Relaxed structures: Pm-3m MgAg(111) on Pm-3m NbRh3(111)

4 cells of MgAg(111) on 3 of NbRh3(111), with [1-10] along [1-21]; the film is strained by +1.7% and +1.7% in the plane and −0.5% along its normal. The learned potential PET-MAD placed the film on the substrate, for up to three pairs of terminations. DFT then relaxed up to 6 Å on each side of the interface, with the rest of the substrate held and the rest of the film rigid, and the same atoms of each slab alone.

The interface (28 Ag, 28 Mg, 18 Nb and 54 Rh atoms), relaxed in r2SCAN+rVV10:
128
Lattice="0 9.4542 0 -8.1876 -4.7271 0 0 0 38.4" pbc="T T F"
Rh -8.186 -3.129 6.881
Rh -6.844 -0.794 6.878
Rh -4.079 -0.799 6.879
Rh -1.385 -0.794 6.878
Rh -5.457 1.598 6.881
Rh -6.808 3.929 6.879
Rh -4.115 3.933 6.878
Rh -1.35 3.929 6.879
Rh -2.728 6.325 6.881
Nb -5.457 -3.15 6.979
Nb -8.187 1.577 6.979
Nb -2.728 1.577 6.979
Nb -2.734 -1.573 8.982
Nb -5.463 3.155 8.982
Nb -0.005 3.155 8.982
Rh -6.828 -3.939 9.086
Rh -5.46 -1.572 9.086
Rh -6.822 0.787 9.086
Rh -4.098 0.788 9.086
Rh -1.364 0.787 9.086
Rh -2.73 3.155 9.086
Rh -4.093 5.514 9.086
Rh -1.369 5.515 9.086
Rh -0.001 7.882 9.086
Rh -6.823 -2.364 11.305
Rh -4.094 -2.364 11.305
Nb -5.458 0 11.305
Rh -2.729 0 11.305
Nb 0 0 11.305
Rh -6.823 2.364 11.305
Rh -4.094 2.364 11.305
Rh -1.365 2.364 11.305
Rh -5.458 4.727 11.305
Nb -2.729 4.727 11.305
Rh 0 4.727 11.305
Rh -1.365 7.091 11.305
Nb -5.461 -3.151 13.459
Rh -6.827 -0.788 13.515
Rh -4.092 -0.79 13.523
Rh -1.369 -0.786 13.521
Rh -5.461 1.577 13.516
Nb -2.733 1.577 13.46
Rh -0.006 1.578 13.515
Rh -6.823 3.938 13.517
Rh -4.097 3.942 13.517
Rh -1.362 3.94 13.516
Rh -2.732 6.307 13.523
Nb -0.002 6.306 13.46
Rh -6.817 -3.935 15.717
Rh -5.454 -1.583 15.726
Rh -6.828 0.786 15.717
Rh -4.084 0.783 15.747
Rh -1.37 0.791 15.725
Rh -2.723 3.143 15.719
Rh -4.094 5.521 15.741
Rh -1.354 5.515 15.73
Rh -0.002 7.87 15.748
Nb -5.454 3.152 15.838
Nb -8.185 -1.579 15.921
Nb -2.726 7.874 15.87
Nb -8.173 -4.667 17.785
Nb -5.513 -0.029 17.785
Nb -2.682 4.69 17.788
Rh -6.788 2.348 17.949
Rh -6.767 -2.407 18.002
Rh -4.089 -2.348 17.987
Rh -2.704 -0.012 17.983
Rh -8.175 0.062 18.001
Rh -1.423 2.339 18.001
Rh -4.093 2.391 17.953
Rh -5.479 4.705 17.95
Rh -1.379 7.08 17.987
Mg -8.185 -1.578 19.994
Mg -3.971 0.888 20.06
Mg -8.154 2.993 20.058
Mg -4.238 5.563 20.062
Ag -5.452 -1.495 20.432
Ag -1.29 0.732 20.427
Ag -5.46 3.148 20.36
Ag -1.441 5.473 20.431
Mg -2.724 7.88 21.293
Mg -6.84 -3.939 21.452
Mg -6.804 0.773 21.454
Mg -2.712 3.168 21.452
Ag -8.177 -1.579 22.651
Ag -4.115 0.742 22.658
Ag -4.035 5.51 22.658
Ag -0.024 7.916 22.656
Mg -5.46 -1.605 23.338
Mg -1.377 0.801 23.338
Mg -5.453 3.144 23.308
Mg -1.332 5.515 23.341
Ag -2.716 3.162 24.347
Ag -6.826 5.51 24.346
Ag -2.721 7.876 24.277
Ag -6.801 0.779 24.351
Mg -8.165 -1.558 25.326
Mg -4.072 0.806 25.326
Mg -8.165 3.17 25.326
Mg -4.072 5.533 25.326
Ag -5.436 -1.558 26.27
Ag -1.342 0.806 26.27
Ag -5.436 3.169 26.27
Ag -1.342 5.533 26.27
Mg -6.801 -3.922 27.259
Mg -2.708 -1.559 27.259
Mg -6.801 0.805 27.259
Mg -2.708 3.169 27.259
Ag -8.167 -1.558 28.112
Ag -4.073 0.805 28.112
Ag -8.167 3.169 28.112
Ag -4.073 5.532 28.112
Mg -5.436 -1.557 28.999
Mg -1.343 0.807 28.999
Mg -5.436 3.17 28.999
Mg -1.343 5.534 28.999
Ag -6.798 -3.915 30.22
Ag -2.704 -1.552 30.22
Ag -6.798 0.812 30.22
Ag -2.704 3.175 30.22
Mg -8.162 -1.552 30.936
Mg -4.068 0.811 30.936
Mg -8.162 3.175 30.936
Mg -4.068 5.538 30.936
Ag -5.43 -1.552 31.607
Ag -1.337 0.811 31.607
Ag -5.43 3.175 31.607
Ag -1.337 5.538 31.607

The strained slab of Pm-3m MgAg(111) alone (28 Ag and 28 Mg atoms), relaxed in r2SCAN+rVV10:
56
Lattice="0 9.4542 0 -8.1876 -4.7271 0 0 0 25.6" pbc="T T F"
Mg -8.169 -1.562 6.908
Mg -4.075 0.802 6.908
Mg -8.169 3.165 6.908
Mg -4.075 5.529 6.908
Ag -5.449 -1.577 7.777
Ag -1.355 0.786 7.777
Ag -5.449 3.15 7.777
Ag -1.355 5.513 7.777
Mg -6.813 0.787 8.563
Mg -2.719 3.151 8.563
Mg -6.813 5.515 8.563
Mg -2.719 7.878 8.563
Ag -8.174 -1.57 9.661
Ag -4.08 0.794 9.661
Ag -8.174 3.157 9.661
Ag -4.08 5.521 9.661
Mg -5.45 -1.579 10.539
Mg -1.356 0.785 10.539
Mg -5.45 3.148 10.539
Mg -1.356 5.512 10.539
Ag -6.823 0.771 11.429
Ag -2.729 3.135 11.429
Ag -6.823 5.498 11.429
Ag -2.729 7.862 11.429
Mg -8.18 -1.58 12.428
Mg -4.086 0.784 12.428
Mg -8.18 3.148 12.428
Mg -4.086 5.511 12.428
Ag -5.451 -1.58 13.372
Ag -1.357 0.784 13.372
Ag -5.451 3.148 13.372
Ag -1.357 5.511 13.372
Mg -6.816 0.783 14.361
Mg -2.722 3.147 14.361
Mg -6.816 5.51 14.361
Mg -2.722 7.874 14.361
Ag -8.181 -1.58 15.214
Ag -4.087 0.783 15.214
Ag -8.181 3.147 15.214
Ag -4.087 5.511 15.214
Mg -5.451 -1.579 16.101
Mg -1.357 0.785 16.101
Mg -5.451 3.148 16.101
Mg -1.357 5.512 16.101
Ag -6.812 0.79 17.322
Ag -2.719 3.153 17.322
Ag -6.812 5.517 17.322
Ag -2.719 7.88 17.322
Mg -8.176 -1.574 18.038
Mg -4.082 0.789 18.038
Mg -8.176 3.153 18.038
Mg -4.082 5.517 18.038
Ag -5.445 -1.574 18.709
Ag -1.351 0.789 18.709
Ag -5.445 3.153 18.709
Ag -1.351 5.517 18.709

The interface (28 Ag, 28 Mg, 18 Nb and 54 Rh atoms), relaxed in r2SCAN+rVV10:
128
Lattice="0 9.4542 0 -8.1876 -4.7271 0 0 0 38.4" pbc="T T F"
Rh -8.186 -3.129 6.74
Rh -6.844 -0.794 6.737
Rh -4.079 -0.799 6.738
Rh -1.385 -0.794 6.737
Rh -5.457 1.598 6.74
Rh -6.808 3.929 6.738
Rh -4.115 3.933 6.737
Rh -1.35 3.929 6.738
Rh -2.728 6.325 6.74
Nb -5.457 -3.15 6.838
Nb -8.187 1.577 6.838
Nb -2.728 1.577 6.838
Nb -2.734 -1.573 8.841
Nb -5.463 3.155 8.841
Nb -0.005 3.155 8.841
Rh -6.828 -3.939 8.944
Rh -5.46 -1.572 8.945
Rh -6.822 0.787 8.945
Rh -4.098 0.788 8.944
Rh -1.364 0.787 8.945
Rh -2.73 3.155 8.945
Rh -4.093 5.514 8.945
Rh -1.369 5.515 8.944
Rh -0.001 7.882 8.945
Rh -6.823 -2.364 11.164
Rh -4.094 -2.364 11.164
Nb -5.458 0 11.164
Rh -2.729 0 11.164
Nb 0 0 11.164
Rh -6.823 2.364 11.164
Rh -4.094 2.364 11.164
Rh -1.365 2.364 11.164
Rh -5.458 4.727 11.164
Nb -2.729 4.727 11.164
Rh 0 4.727 11.164
Rh -1.365 7.091 11.164
Nb -5.463 -3.15 13.32
Nb -2.734 1.578 13.319
Nb -0.004 6.306 13.319
Rh -6.829 -0.788 13.384
Rh -4.094 -0.791 13.378
Rh -1.371 -0.783 13.378
Rh -5.465 1.578 13.374
Rh -0.005 1.58 13.384
Rh -6.822 3.939 13.375
Rh -4.098 3.94 13.373
Rh -1.362 3.938 13.383
Rh -2.731 6.304 13.377
Rh -6.816 -3.935 15.593
Rh -5.455 -1.586 15.603
Rh -6.831 0.785 15.586
Rh -4.086 0.782 15.575
Rh -1.37 0.793 15.598
Rh -2.72 3.145 15.592
Rh -4.095 5.519 15.574
Rh -1.355 5.512 15.601
Rh -0.001 7.871 15.574
Nb -8.182 -1.579 15.74
Nb -5.455 3.148 15.72
Nb -2.724 7.875 15.769
Nb -8.179 4.689 17.645
Nb -2.769 4.735 17.644
Nb -5.434 0.03 17.65
Rh -6.848 -2.408 17.846
Rh -8.128 -0.006 17.848
Rh -2.764 0.02 17.844
Rh -6.831 2.35 17.816
Rh -4.073 2.356 17.817
Rh -1.383 2.406 17.848
Rh -5.462 4.737 17.817
Rh -4.094 7.04 17.845
Rh -1.319 7.101 17.845
Ag -5.476 -1.505 20.015
Ag -1.293 0.756 20.016
Ag -5.463 3.144 20.001
Ag -1.424 5.446 20.014
Mg -2.73 7.871 20.127
Mg -6.902 0.855 20.293
Mg -2.761 3.041 20.288
Mg -6.725 5.543 20.289
Ag -0.012 3.141 21.212
Ag -4.11 0.757 21.297
Ag -4.075 5.513 21.286
Ag -0.029 7.89 21.302
Mg -5.466 -1.552 22.564
Mg -1.371 0.824 22.564
Mg -5.463 3.183 22.552
Mg -1.364 5.551 22.563
Ag -2.734 -1.547 23.237
Ag -6.826 -3.912 23.286
Ag -6.826 0.824 23.294
Ag -2.747 3.182 23.284
Mg -4.099 0.811 24.242
Mg -0.007 3.182 24.232
Mg -4.096 5.55 24.243
Mg -0.015 7.911 24.245
Ag -5.461 -1.534 25.23
Ag -1.367 0.829 25.23
Ag -5.461 3.193 25.23
Ag -1.367 5.556 25.23
Mg -6.826 -3.898 26.174
Mg -2.732 -1.534 26.174
Mg -6.826 0.829 26.174
Mg -2.732 3.193 26.174
Ag -4.098 0.829 27.115
Ag -0.004 3.192 27.115
Ag -4.098 5.556 27.115
Ag -0.004 7.92 27.115
Mg -5.462 -1.535 28.017
Mg -1.368 0.829 28.017
Mg -5.462 3.193 28.017
Mg -1.368 5.556 28.017
Ag -6.826 -3.897 28.96
Ag -2.732 -1.534 28.96
Ag -6.826 0.83 28.96
Ag -2.732 3.193 28.96
Mg -4.095 0.831 29.97
Mg -0.001 3.194 29.97
Mg -4.095 5.558 29.97
Mg -0.001 7.921 29.97
Ag -5.457 -1.532 30.778
Ag -1.363 0.832 30.778
Ag -5.457 3.195 30.778
Ag -1.363 5.559 30.778
Mg -6.825 -3.894 31.715
Mg -2.731 -1.53 31.715
Mg -6.825 0.833 31.715
Mg -2.731 3.197 31.715

The strained slab of Pm-3m MgAg(111) alone (28 Ag and 28 Mg atoms), relaxed in r2SCAN+rVV10:
56
Lattice="0 9.4542 0 -8.1876 -4.7271 0 0 0 25.6" pbc="T T F"
Ag -5.479 -1.559 6.889
Ag -1.385 0.804 6.889
Ag -5.479 3.168 6.889
Ag -1.385 5.531 6.889
Mg -6.844 -3.923 7.558
Mg -2.75 -1.56 7.558
Mg -6.844 0.804 7.558
Mg -2.75 3.167 7.558
Ag -4.116 0.805 8.277
Ag -0.022 3.168 8.277
Ag -4.116 5.532 8.277
Ag -0.022 7.895 8.277
Mg -5.48 -1.561 9.496
Mg -1.386 0.803 9.496
Mg -5.48 3.166 9.496
Mg -1.386 5.53 9.496
Ag -6.845 -3.924 10.381
Ag -2.751 -1.56 10.381
Ag -6.845 0.803 10.381
Ag -2.751 3.167 10.381
Mg -4.115 0.802 11.235
Mg -0.021 3.165 11.235
Mg -4.115 5.529 11.235
Mg -0.021 7.893 11.235
Ag -5.481 -1.562 12.226
Ag -1.387 0.802 12.226
Ag -5.481 3.165 12.226
Ag -1.387 5.529 12.226
Mg -6.846 -3.925 13.169
Mg -2.752 -1.562 13.169
Mg -6.846 0.802 13.169
Mg -2.752 3.165 13.169
Ag -4.118 0.801 14.111
Ag -0.024 3.165 14.111
Ag -4.118 5.528 14.111
Ag -0.024 7.892 14.111
Mg -5.482 -1.562 15.013
Mg -1.388 0.801 15.013
Mg -5.482 3.165 15.013
Mg -1.388 5.529 15.013
Ag -6.846 -3.925 15.955
Ag -2.753 -1.561 15.955
Ag -6.846 0.802 15.955
Ag -2.753 3.166 15.955
Mg -4.115 0.803 16.966
Mg -0.021 3.167 16.966
Mg -4.115 5.53 16.966
Mg -0.021 7.894 16.966
Ag -5.477 -1.56 17.774
Ag -1.383 0.804 17.774
Ag -5.477 3.168 17.774
Ag -1.383 5.531 17.774
Mg -6.845 -3.922 18.711
Mg -2.752 -1.558 18.711
Mg -6.845 0.805 18.711
Mg -2.752 3.169 18.711
